Relaxed structures from a DFT study of interstitial C at the coincidence interface of Si-terminated NiSi2(111) with Si-terminated 3C-SiC(111)

They can include metastable forms and reference structures, such as a clean host or a free molecule. Learned potentials proposed many of the starting structures, and made any amorphous part.

A periodic cell (C52Ni36Si124), relaxed in r2SCAN with the first 53 atoms held:
212
Lattice="11.424 0 0 -5.712 9.8935 0 0 0 22.908" pbc="T T T"
Ni 3.898 2.085 0.01
Ni 7.672 2.325 0.01
Ni 5.577 5.473 0.01
Ni 0.246 2.235 0.47
Ni -3.891 8.561 0.47
Ni 3.656 8.981 0.47
Ni -1.801 5.4 0.63
Ni 1.938 5.625 0.63
Ni -0.126 8.751 0.63
Si 2.005 0.93 0.915
Si 9.618 1.262 0.915
Si 5.524 7.69 0.915
Si 5.745 1.11 0.989
Si 3.809 4.361 0.989
Si 7.593 4.412 0.989
Si 0.129 4.414 1.189
Si -1.945 7.572 1.189
Si 1.827 7.79 1.189
Si -5.708 9.89 19.834
Si 3.042 0.821 20.099
Si 6.178 1.5 20.095
Si 9.194 2.215 20.099
Si 0.776 2.957 20.073
Si 3.931 3.791 20.095
Si 7.038 4.592 20.095
Si -1.379 5.365 20.126
Si 1.758 6.009 20.126
Si 4.911 6.846 20.099
Si -3.531 7.741 20.073
Si -0.368 8.403 20.126
Si 2.766 9.079 20.073
C 9.785 0.465 20.57
C 1.231 1.185 20.57
C 6.131 8.233 20.57
C 4.431 2.074 20.747
C 7.415 2.792 20.747
C -1.005 3.548 20.674
C 2.133 4.172 20.678
C 5.301 5.017 20.747
C -3.157 5.958 20.678
C 0.004 6.592 20.711
C 3.144 7.24 20.674
C -2.128 8.987 20.674
C 1.035 9.646 20.678
Si -5.708 9.89 22.236
Si 5.716 3.294 22.285
Si -1.512 3.404 22.504
Si 1.989 3.573 22.499
Si -3.604 6.383 22.499
Si 3.522 6.873 22.504
Si -1.999 9.499 22.504
Si 1.626 9.821 22.499
Si 0.004 6.592 22.613
Si 3.829 2.173 2.429
Si 7.63 2.223 2.429
Si 5.686 5.489 2.428
Si 0.046 2.201 2.697
Si -3.823 8.751 2.696
Si 3.784 8.826 2.696
Si -1.865 5.471 2.823
Si 1.908 5.535 2.823
Si -0.034 8.77 2.824
Ni 5.734 1.138 3.34
Ni 3.838 4.352 3.34
Ni 7.569 4.388 3.339
Ni 1.997 1.096 3.383
Ni 9.476 1.173 3.383
Ni 5.669 7.61 3.383
Ni 0.037 4.383 3.567
Ni -1.928 7.665 3.566
Ni 1.897 7.724 3.568
Si 5.714 3.291 4.102
Si 5.713 9.887 4.064
Si 7.609 0.035 4.213
Si -1.908 3.319 4.206
Si 1.946 3.279 4.213
Si 3.789 6.572 4.207
Si 7.586 6.561 4.212
Si -1.876 9.879 4.207
Si 0.002 6.59 4.326
Si 1.929 1.106 5.746
Si 5.697 1.101 5.686
Si 9.504 1.11 5.746
Si 3.825 4.408 5.686
Si 7.626 4.377 5.685
Si 5.714 7.669 5.745
Si 0.031 4.384 5.861
Si -1.921 7.675 5.861
Si 1.903 7.721 5.862
Ni -5.709 9.89 6.328
Ni 5.717 3.296 6.396
Ni -1.873 3.323 6.539
Ni 3.775 6.602 6.54
Ni -1.889 9.854 6.54
Ni 7.546 0.002 6.557
Ni 1.949 3.356 6.557
Ni 7.654 6.527 6.556
Ni 0.004 6.593 6.663
Si 3.841 2.183 7.167
Si 7.616 2.227 7.167
Si 5.692 5.473 7.165
Si 0.05 2.115 7.328
Si -3.898 8.79 7.328
Si 3.856 8.87 7.33
Si -1.875 5.474 7.446
Si 1.912 5.522 7.445
Si -0.025 8.778 7.447
Si 5.715 3.295 8.749
Si 7.522 0.039 8.909
Si -1.792 3.285 8.877
Si 1.992 3.357 8.908
Si 7.633 6.487 8.908
Si 3.765 6.691 8.878
Si -1.962 9.802 8.878
Si 0.004 6.592 9.015
Ni 3.878 2.154 9.372
Ni 7.622 2.275 9.371
Ni 5.646 5.457 9.37
Ni 0.166 2.191 9.633
Ni -3.889 8.651 9.635
Ni 3.73 8.933 9.637
Ni -1.793 5.378 9.856
Ni 1.955 5.64 9.852
Ni -0.15 8.757 9.857
Si 2.176 1.031 10.322
Si 5.763 1.196 10.277
Si 9.444 1.361 10.322
Si 3.875 4.303 10.276
Si 7.51 4.386 10.277
Si 5.524 7.492 10.322
Si -5.709 9.89 10.316
Si 0.19 4.306 10.457
Si -2.069 7.574 10.458
Si 1.887 7.893 10.46
Si -1.346 5.306 12.427
Si 1.795 6.068 12.429
Si -0.433 8.405 12.428
Si 2.993 0.827 12.585
Si 6.116 1.491 12.586
Si 9.216 2.168 12.586
Si 0.794 3.123 12.576
Si 3.956 3.852 12.585
Si 7.08 4.541 12.586
Si 4.943 6.888 12.586
Si -3.392 7.645 12.577
Si 2.616 9.008 12.575
Si -5.706 9.89 12.648
C 0.005 6.593 13.043
C 9.641 0.408 13.211
C 1.257 1.34 13.212
C 4.362 2.06 13.167
C 7.464 2.738 13.168
C -0.966 3.529 13.17
C 2.185 4.324 13.169
C 5.325 5.085 13.168
C -3.049 5.839 13.17
C 3.144 7.283 13.172
C 6.255 8.135 13.211
C -2.161 8.965 13.171
C 0.881 9.614 13.169
Si 0.005 6.593 14.996
Si 9.65 0.46 15.088
Si 1.296 1.305 15.088
Si 4.381 2.041 15.079
Si 7.47 2.763 15.079
Si -0.919 3.549 15.058
Si 2.186 4.321 15.07
Si 5.3 5.078 15.079
Si -3.053 5.839 15.07
Si 3.103 7.313 15.059
Si 6.205 8.118 15.088
Si -2.168 8.914 15.058
Si 0.882 9.617 15.07
C 4.849 0.266 15.689
C 7.903 0.985 15.692
C -0.479 1.78 15.653
C 2.624 2.556 15.692
C 5.717 3.294 15.685
C 8.774 4.056 15.69
C 0.416 4.822 15.655
C 3.529 5.561 15.69
C 6.624 6.342 15.693
C -1.734 7.121 15.656
C 1.333 7.833 15.656
C 4.415 8.579 15.653
C -3.92 9.417 15.653
Si -0.476 1.777 17.529
Si 4.415 8.584 17.529
Si -3.926 9.416 17.529
Si 4.842 0.261 17.589
Si 7.909 0.981 17.585
Si 2.617 2.552 17.585
Si 5.716 3.294 17.591
Si 8.78 4.053 17.589
Si 0.414 4.82 17.574
Si 3.527 5.568 17.589
Si 6.623 6.35 17.586
Si -1.735 7.124 17.574
Si 1.335 7.833 17.574
C -5.708 9.89 18.006
C 3.087 0.797 18.187
C 6.154 1.515 18.202
C 9.194 2.265 18.187
C 0.826 3.036 18.167
C 3.956 3.805 18.203
C 7.039 4.563 18.203
C -1.339 5.343 18.207
C 1.757 6.053 18.207
C 4.869 6.82 18.187
C -3.486 7.659 18.167
C -0.406 8.38 18.207
C 2.674 9.082 18.167

A slab (C53Ni36Si124), relaxed in r2SCAN with the first 53 atoms held:
213
Lattice="11.424 0 0 -5.712 9.8935 0 0 0 33.66" pbc="T T F"
Si -5.708 9.89 13.763
Si 3.042 0.821 14.028
Si 6.178 1.5 14.024
Si 9.194 2.215 14.028
Si 0.776 2.957 14.002
Si 3.931 3.791 14.024
Si 7.038 4.592 14.024
Si 4.911 6.846 14.028
Si -3.531 7.741 14.002
Si 2.766 9.078 14.002
Si -1.379 5.365 14.056
Si 1.758 6.009 14.056
Si -0.368 8.403 14.056
C 9.785 0.465 14.499
C 1.231 1.185 14.499
C 6.131 8.232 14.499
C -1.005 3.548 14.603
C 2.133 4.172 14.607
C -3.157 5.958 14.607
C 0.004 6.592 14.64
C 3.144 7.24 14.603
C -2.128 8.987 14.603
C 1.035 9.646 14.607
C 4.431 2.074 14.676
C 7.415 2.792 14.676
C 5.301 5.017 14.676
Si 5.716 3.294 16.214
Si -5.708 9.89 16.165
Si -1.512 3.404 16.433
Si 1.989 3.573 16.428
Si -3.604 6.382 16.428
Si 3.522 6.873 16.433
Si -1.999 9.499 16.433
Si 1.626 9.821 16.428
Si 0.004 6.592 16.542
Ni 3.898 2.085 16.847
Ni 7.672 2.324 16.847
Ni 5.577 5.473 16.847
Ni 0.246 2.234 17.307
Ni -3.891 8.561 17.307
Ni 3.656 8.981 17.307
Ni -1.802 5.4 17.468
Ni 1.938 5.625 17.468
Ni -0.126 8.751 17.468
Si 2.005 0.93 17.752
Si 5.745 1.109 17.826
Si 9.618 1.262 17.752
Si 3.809 4.361 17.826
Si 7.593 4.412 17.826
Si 5.524 7.69 17.752
Si 0.129 4.414 18.026
Si -1.945 7.572 18.026
Si 1.827 7.79 18.026
C 5.279 5.063 5.742
Si 3.085 0.773 6.463
Si 6.168 1.504 6.476
Si 9.23 2.296 6.468
Si 0.893 3.046 6.463
Si -1.327 5.321 6.463
Si 1.741 6.08 6.456
Si -3.498 7.616 6.455
Si -0.427 8.367 6.469
Si 2.647 9.121 6.461
Si 5.706 9.887 6.456
Si 4.025 3.863 6.616
Si 6.95 4.589 6.616
Si 4.857 6.755 6.599
C 1.322 1.266 7.048
C 3.094 7.312 7.032
C 6.152 8.076 7.027
C 9.66 0.506 7.051
C 4.421 2.06 7.058
C 7.447 2.812 7.06
C -0.871 3.558 7.057
C 2.236 4.324 7.053
C -3.11 5.832 7.053
C -0.01 6.587 7.068
C -2.183 8.886 7.053
C 0.893 9.623 7.075
C 5.277 5.073 7.406
Si 9.665 0.499 8.961
Si 1.317 1.273 8.959
Si 4.403 2.034 9.007
Si 7.468 2.79 9.008
Si -0.879 3.555 8.968
Si 2.203 4.316 9.002
Si -3.074 5.837 9.002
Si 0.002 6.589 8.981
Si 3.079 7.334 8.98
Si 6.164 8.105 8.973
Si -2.184 8.879 8.962
Si 0.885 9.628 8.984
Si 5.279 5.073 9.203
C -0.451 1.783 9.541
C 4.396 8.6 9.539
C -3.937 9.388 9.534
C 4.841 0.252 9.584
C 7.91 1.004 9.582
C 2.635 2.542 9.585
C 8.79 4.061 9.591
C 0.438 4.818 9.586
C 6.618 6.355 9.647
C -1.749 7.106 9.584
C 1.327 7.847 9.584
C 5.721 3.279 9.662
C 3.501 5.58 9.653
Si -0.465 1.775 11.438
Si 4.41 8.594 11.442
Si -3.933 9.408 11.438
Si 4.837 0.254 11.507
Si 7.916 0.987 11.501
Si 2.618 2.544 11.504
Si 8.788 4.053 11.512
Si 0.421 4.814 11.512
Si 3.507 5.58 11.547
Si 6.628 6.365 11.539
Si -1.742 7.119 11.51
Si 1.335 7.842 11.51
Si 5.721 3.278 11.554
C -5.708 9.89 11.918
C 3.084 0.789 12.091
C 6.157 1.501 12.125
C 9.202 2.267 12.094
C 0.831 3.032 12.084
C 3.951 3.804 12.125
C 7.044 4.565 12.125
C -1.335 5.341 12.127
C 1.748 6.06 12.142
C 4.863 6.829 12.107
C -3.485 7.663 12.096
C -0.409 8.378 12.123
C 2.674 9.088 12.081
Si 3.832 2.165 19.268
Si 7.633 2.223 19.267
Si 5.681 5.485 19.269
Si 0.05 2.2 19.525
Si -3.822 8.741 19.526
Si 3.78 8.824 19.526
Si -1.875 5.465 19.664
Si 1.913 5.525 19.665
Si -0.032 8.776 19.665
Ni 1.982 1.075 20.2
Ni 5.74 1.155 20.186
Ni 9.498 1.168 20.199
Ni 3.848 4.334 20.187
Ni 7.55 4.383 20.186
Ni 5.659 7.629 20.199
Ni 0.032 4.368 20.397
Ni -1.938 7.67 20.398
Ni 1.908 7.727 20.397
Si 5.712 9.887 20.918
Si 3.841 0.008 21.033
Si 7.623 0.053 21.031
Si 1.95 3.256 21.032
Si 5.711 3.292 21.049
Si 9.49 3.313 21.033
Si 3.803 6.553 21.035
Si 7.561 6.565 21.03
Si 0 6.589 21.108
Si 1.943 1.096 22.548
Si 5.725 1.131 22.549
Si 9.501 1.121 22.547
Si 3.84 4.361 22.549
Si 7.58 4.379 22.548
Si 5.701 7.655 22.547
Si 0.012 4.381 22.674
Si -1.913 7.685 22.675
Si 1.911 7.699 22.674
Ni 5.714 9.886 23.245
Ni 3.838 0.013 23.361
Ni 7.612 0.026 23.366
Ni 1.938 3.281 23.366
Ni 5.714 3.29 23.41
Ni 9.492 3.306 23.36
Ni 0.003 6.589 23.416
Ni 3.814 6.554 23.361
Ni 7.593 6.566 23.364
Si -0.002 2.187 24.093
Si -3.811 8.792 24.092
Si 3.815 8.788 24.093
Si 3.818 2.19 24.18
Si 7.613 2.201 24.18
Si -1.918 5.492 24.161
Si 1.911 5.475 24.163
Si 5.707 5.481 24.181
Si 0.01 8.8 24.161
Si 3.823 0.004 25.732
Si 7.608 0.008 25.733
Si 1.924 3.289 25.733
Si 9.504 3.294 25.731
Si 3.813 6.57 25.733
Si 7.606 6.572 25.732
Si 5.713 9.886 25.657
Si 5.713 3.29 25.765
Si 0.001 6.587 25.768
Ni -0.001 2.185 26.365
Ni -1.91 5.488 26.44
Ni 1.909 5.482 26.442
Ni -3.811 8.79 26.364
Ni 0.004 8.791 26.441
Ni 3.814 8.787 26.366
Ni 3.812 2.189 26.469
Ni 7.617 2.193 26.468
Ni 5.711 5.487 26.469
Si 1.891 1.083 27.11
Si 9.534 1.083 27.109
Si -0.002 4.373 27.124
Si -1.917 7.696 27.123
Si 1.919 7.692 27.124
Si 5.713 7.702 27.109
Si 5.714 1.091 27.172
Si 3.808 4.386 27.174
Si 7.615 4.39 27.171

A slab (C53Ni36Si124, net moment 0.9 μB), relaxed in r2SCAN with the first 53 atoms held:
213
Lattice="11.424 0 0 -5.712 9.8935 0 0 0 33.66" pbc="T T F"
Si -5.708 9.89 13.763
Si 3.042 0.821 14.028
Si 6.178 1.5 14.024
Si 9.194 2.215 14.028
Si 0.776 2.957 14.002
Si 3.931 3.791 14.024
Si 7.038 4.592 14.024
Si 4.911 6.846 14.028
Si -3.531 7.741 14.002
Si 2.766 9.078 14.002
Si -1.379 5.365 14.056
Si 1.758 6.009 14.056
Si -0.368 8.403 14.056
C 9.785 0.465 14.499
C 1.231 1.185 14.499
C 6.131 8.232 14.499
C -1.005 3.548 14.603
C 2.133 4.172 14.607
C -3.157 5.958 14.607
C 0.004 6.592 14.64
C 3.144 7.24 14.603
C -2.128 8.987 14.603
C 1.035 9.646 14.607
C 4.431 2.074 14.676
C 7.415 2.792 14.676
C 5.301 5.017 14.676
Si 5.716 3.294 16.214
Si -5.708 9.89 16.165
Si -1.512 3.404 16.433
Si 1.989 3.573 16.428
Si -3.604 6.382 16.428
Si 3.522 6.873 16.433
Si -1.999 9.499 16.433
Si 1.626 9.821 16.428
Si 0.004 6.592 16.542
Ni 3.898 2.085 16.847
Ni 7.672 2.324 16.847
Ni 5.577 5.473 16.847
Ni 0.246 2.234 17.307
Ni -3.891 8.561 17.307
Ni 3.656 8.981 17.307
Ni -1.802 5.4 17.468
Ni 1.938 5.625 17.468
Ni -0.126 8.751 17.468
Si 2.005 0.93 17.752
Si 5.745 1.109 17.826
Si 9.618 1.262 17.752
Si 3.809 4.361 17.826
Si 7.593 4.412 17.826
Si 5.524 7.69 17.752
Si 0.129 4.414 18.026
Si -1.945 7.572 18.026
Si 1.827 7.79 18.026
C 1.311 7.854 5.371
Si 3.095 0.753 6.464
Si 9.207 2.265 6.473
Si 0.877 3.067 6.459
Si 3.952 3.823 6.489
Si 7.037 4.556 6.521
Si 1.706 6.285 6.495
Si -3.484 7.59 6.467
Si -0.235 8.305 6.496
Si 2.48 8.975 6.492
Si 5.703 9.88 6.456
Si 6.153 1.496 6.601
Si -1.297 5.343 6.587
Si 4.819 6.843 6.58
C 9.607 0.442 6.97
C 1.318 1.274 7.034
C 2.176 4.389 6.992
C -2.114 8.851 6.973
C 4.383 2.035 7.09
C 7.468 2.78 7.106
C -0.887 3.539 7.061
C 5.281 5.066 7.104
C -3.069 5.826 7.1
C 6.173 8.114 7.055
C -0.027 6.56 7.237
C 3.119 7.332 7.218
C 0.867 9.671 7.236
Si 9.643 0.472 8.93
Si 1.317 1.274 8.937
Si -2.155 8.87 8.937
Si 4.387 2.029 9
Si 7.474 2.779 9.015
Si -0.885 3.547 8.973
Si 2.184 4.341 8.959
Si 5.277 5.068 9.014
Si -3.065 5.835 9.009
Si 6.169 8.116 8.964
Si -0.006 6.582 9.078
Si 3.088 7.337 9.057
Si 0.878 9.638 9.077
C -0.462 1.764 9.524
C -3.916 9.391 9.523
C 4.828 0.253 9.625
C 7.919 1.002 9.624
C 2.62 2.556 9.571
C 5.713 3.29 9.62
C 8.792 4.056 9.611
C 0.431 4.804 9.626
C 3.517 5.564 9.63
C 6.604 6.344 9.604
C -1.756 7.111 9.63
C 4.407 8.608 9.573
C 1.325 7.848 9.666
Si -0.468 1.768 11.426
Si -3.924 9.407 11.426
Si 4.827 0.257 11.521
Si 7.924 0.989 11.515
Si 2.612 2.55 11.489
Si 5.715 3.291 11.521
Si 8.789 4.053 11.515
Si 0.423 4.804 11.525
Si 3.521 5.564 11.524
Si 6.614 6.353 11.505
Si -1.752 7.125 11.527
Si 1.335 7.841 11.547
Si 4.418 8.601 11.451
C -5.698 9.891 11.927
C 3.077 0.796 12.104
C 6.155 1.51 12.127
C 9.207 2.267 12.111
C 0.828 3.023 12.093
C 3.952 3.8 12.129
C 7.04 4.564 12.126
C -1.337 5.341 12.144
C 4.863 6.826 12.11
C -3.499 7.66 12.099
C 2.68 9.091 12.108
C 1.757 6.051 12.154
C -0.415 8.381 12.154
Si 3.833 2.167 19.266
Si 7.633 2.226 19.265
Si 5.681 5.486 19.267
Si 0.051 2.201 19.525
Si -3.822 8.744 19.526
Si 3.781 8.827 19.526
Si -1.876 5.467 19.664
Si 1.915 5.526 19.664
Si -0.032 8.779 19.665
Ni 1.982 1.077 20.2
Ni 5.742 1.158 20.189
Ni 9.499 1.17 20.198
Ni 3.848 4.336 20.189
Ni 7.549 4.385 20.188
Ni 5.659 7.631 20.198
Ni 0.032 4.369 20.396
Ni -1.939 7.674 20.397
Ni 1.91 7.73 20.396
Si 5.712 9.889 20.92
Si 3.842 0.012 21.035
Si 7.623 0.056 21.031
Si 1.951 3.258 21.032
Si 9.49 3.315 21.034
Si 3.804 6.555 21.036
Si 7.561 6.567 21.03
Si 5.712 3.295 21.052
Si 0 6.591 21.106
Si 1.944 1.1 22.548
Si 5.726 1.135 22.55
Si 9.503 1.125 22.547
Si 7.58 4.383 22.549
Si 5.701 7.659 22.547
Si 3.841 4.365 22.55
Si 0.013 4.384 22.673
Si -1.912 7.69 22.674
Si 1.913 7.704 22.673
Ni -5.709 9.891 23.247
Ni 3.839 0.017 23.363
Ni 7.613 0.03 23.366
Ni 1.939 3.285 23.367
Ni 5.715 3.295 23.413
Ni 9.493 3.31 23.361
Ni 0.004 6.593 23.415
Ni 3.815 6.559 23.363
Ni 7.594 6.57 23.365
Si -0.001 2.191 24.094
Si -3.809 8.796 24.093
Si 3.816 8.792 24.094
Si 3.819 2.195 24.183
Si 7.614 2.206 24.182
Si -1.917 5.497 24.161
Si 1.912 5.479 24.163
Si 5.708 5.486 24.182
Si 0.012 8.804 24.162
Si 3.824 0.01 25.733
Si 7.61 0.014 25.734
Si 1.925 3.294 25.735
Si 9.505 3.3 25.732
Si 3.814 6.575 25.733
Si 7.608 6.578 25.732
Si -5.71 9.891 25.657
Si 5.714 3.295 25.767
Si 0.003 6.593 25.767
Ni 0.001 2.19 26.367
Ni -1.908 5.493 26.441
Ni 1.91 5.488 26.443
Ni -3.81 8.796 26.366
Ni 0.006 8.797 26.442
Ni 3.816 8.793 26.368
Ni 3.813 2.194 26.472
Ni 7.619 2.198 26.471
Ni 5.712 5.493 26.471
Si 1.892 1.089 27.111
Si 9.535 1.088 27.111
Si -0.001 4.379 27.125
Si -1.915 7.702 27.124
Si 1.921 7.697 27.125
Si 5.714 7.707 27.11
Si 5.716 1.097 27.174
Si 3.809 4.392 27.175
Si 7.617 4.396 27.173

A slab (C53Ni36Si124, net moment 1 μB), relaxed in r2SCAN with the first 53 atoms held:
213
Lattice="11.424 0 0 -5.712 9.8935 0 0 0 33.66" pbc="T T F"
Si -5.708 9.89 13.763
Si 3.042 0.821 14.028
Si 6.178 1.5 14.024
Si 9.194 2.215 14.028
Si 0.776 2.957 14.002
Si 3.931 3.791 14.024
Si 7.038 4.592 14.024
Si 4.911 6.846 14.028
Si -3.531 7.741 14.002
Si 2.766 9.078 14.002
Si -1.379 5.365 14.056
Si 1.758 6.009 14.056
Si -0.368 8.403 14.056
C 9.785 0.465 14.499
C 1.231 1.185 14.499
C 6.131 8.232 14.499
C -1.005 3.548 14.603
C 2.133 4.172 14.607
C -3.157 5.958 14.607
C 0.004 6.592 14.64
C 3.144 7.24 14.603
C -2.128 8.987 14.603
C 1.035 9.646 14.607
C 4.431 2.074 14.676
C 7.415 2.792 14.676
C 5.301 5.017 14.676
Si 5.716 3.294 16.214
Si -5.708 9.89 16.165
Si -1.512 3.404 16.433
Si 1.989 3.573 16.428
Si -3.604 6.382 16.428
Si 3.522 6.873 16.433
Si -1.999 9.499 16.433
Si 1.626 9.821 16.428
Si 0.004 6.592 16.542
Ni 3.898 2.085 16.847
Ni 7.672 2.324 16.847
Ni 5.577 5.473 16.847
Ni 0.246 2.234 17.307
Ni -3.891 8.561 17.307
Ni 3.656 8.981 17.307
Ni -1.802 5.4 17.468
Ni 1.938 5.625 17.468
Ni -0.126 8.751 17.468
Si 2.005 0.93 17.752
Si 5.745 1.109 17.826
Si 9.618 1.262 17.752
Si 3.809 4.361 17.826
Si 7.593 4.412 17.826
Si 5.524 7.69 17.752
Si 0.129 4.414 18.026
Si -1.945 7.572 18.026
Si 1.827 7.79 18.026
Si 0.005 0.001 6.5
Si 3.084 0.756 6.508
Si 6.155 1.518 6.527
Si 9.226 2.284 6.51
Si 0.883 3.054 6.504
Si 3.957 3.802 6.524
Si 7.038 4.558 6.528
Si -1.316 5.332 6.508
Si 1.752 6.083 6.508
Si 4.836 6.839 6.506
Si -3.506 7.597 6.504
Si -0.429 8.365 6.508
Si 2.635 9.124 6.504
C 9.665 0.5 7.077
C 1.322 1.275 7.076
C 4.395 2.024 7.107
C 7.472 2.783 7.112
C -0.88 3.555 7.082
C 2.198 4.315 7.103
C 5.279 5.068 7.107
C -3.071 5.828 7.105
C 0.001 6.592 7.102
C 3.073 7.345 7.082
C 6.158 8.114 7.073
C -2.188 8.869 7.081
C 0.881 9.631 7.103
Si 9.664 0.496 8.978
Si 1.319 1.276 8.977
Si 4.394 2.026 9.012
Si 7.473 2.783 9.015
Si -0.883 3.556 8.985
Si 2.194 4.315 9.007
Si 5.28 5.071 9.011
Si -3.066 5.834 9.008
Si 0.003 6.591 9.006
Si 3.075 7.341 8.985
Si 6.163 8.114 8.976
Si -2.184 8.875 8.985
Si 0.881 9.627 9.007
C 4.839 0.248 9.614
C 7.911 0.999 9.61
C -0.452 1.782 9.562
C 2.631 2.542 9.609
C 5.715 3.293 9.624
C 8.791 4.057 9.616
C 0.432 4.819 9.616
C 3.518 5.576 9.615
C 6.605 6.344 9.608
C -1.747 7.106 9.616
C 1.324 7.849 9.616
C 4.395 8.602 9.562
C -3.934 9.392 9.561
Si -0.465 1.776 11.446
Si 4.409 8.594 11.446
Si -3.933 9.406 11.445
Si 4.837 0.254 11.516
Si 7.914 0.986 11.508
Si 2.618 2.545 11.508
Si 5.715 3.294 11.522
Si 8.787 4.053 11.517
Si 0.42 4.815 11.52
Si 3.523 5.575 11.517
Si 6.615 6.352 11.507
Si -1.744 7.12 11.52
Si 1.334 7.841 11.52
C -5.708 9.89 11.931
C 3.082 0.79 12.111
C 6.154 1.512 12.128
C 9.201 2.265 12.111
C 0.831 3.03 12.1
C 3.953 3.806 12.129
C 7.04 4.565 12.128
C -1.337 5.341 12.145
C 1.758 6.057 12.145
C 4.864 6.827 12.111
C -3.494 7.656 12.099
C -0.41 8.378 12.145
C 2.674 9.089 12.1
Si 3.84 2.167 19.241
Si 7.636 2.229 19.27
Si 5.685 5.484 19.27
Si 0.069 2.205 19.526
Si -3.806 8.75 19.526
Si 3.789 8.83 19.527
Si -1.866 5.47 19.673
Si 1.923 5.519 19.664
Si -0.029 8.788 19.666
Ni 2.015 1.09 20.191
Ni 5.732 1.173 20.181
Ni 9.509 1.176 20.194
Ni 3.856 4.314 20.182
Ni 7.553 4.386 20.196
Ni 5.672 7.635 20.193
Ni 0.045 4.366 20.414
Ni -1.929 7.684 20.413
Ni 1.916 7.729 20.386
Si 0.034 0.012 20.886
Si 7.612 0.069 20.995
Si 9.495 3.323 21.047
Si 3.815 6.532 20.999
Si 7.575 6.566 21.042
Si 3.854 0.016 21.069
Si 1.962 3.259 21.068
Si 5.72 3.296 21.085
Si 0.007 6.591 21.117
Si 9.514 1.144 22.534
Si 5.725 7.655 22.532
Si 1.979 1.117 22.555
Si 5.712 1.152 22.557
Si 3.85 4.34 22.557
Si 7.59 4.387 22.572
Si 0.02 4.385 22.703
Si -1.906 7.693 22.703
Si 1.9 7.694 22.656
Ni 0.062 0.029 23.175
Ni 7.58 0.056 23.296
Ni 3.82 6.511 23.292
Ni 3.848 0.012 23.419
Ni 1.94 3.292 23.425
Ni 9.499 3.316 23.373
Ni 0.005 6.591 23.426
Ni 7.603 6.571 23.375
Ni 5.731 3.302 23.467
Si 3.835 8.8 23.815
Si -0.007 2.188 24.151
Si 3.827 2.198 24.245
Si 7.635 2.199 24.236
Si -1.913 5.499 24.202
Si 1.918 5.501 24.22
Si 5.714 5.504 24.235
Si -3.813 8.792 24.15
Si 0.035 8.796 24.218
Si 0.034 0.015 25.582
Si 7.605 0.031 25.666
Si 3.825 6.56 25.663
Si 1.922 3.308 25.81
Si 5.737 3.308 25.836
Si 9.514 3.299 25.768
Si 0.015 6.598 25.802
Si 7.612 6.585 25.769
Si -1.876 9.892 25.808
Ni 3.83 8.798 25.929
Ni -0.022 2.158 26.452
Ni 3.823 2.199 26.529
Ni -1.901 5.497 26.458
Ni 1.937 5.544 26.526
Ni 5.703 5.546 26.548
Ni -3.847 8.792 26.451
Ni 0.069 8.791 26.523
Ni 7.66 2.163 26.55
Si 1.882 1.082 27.166
Si 5.745 1.088 27.231
Si 0.007 4.387 27.171
Si 3.818 4.419 27.231
Si 7.626 4.4 27.215
Si -1.9 7.702 27.17
Si 9.542 0.764 27.32
Si 2.227 7.874 27.334
Si 5.44 7.87 27.321
C 3.844 8.807 27.95
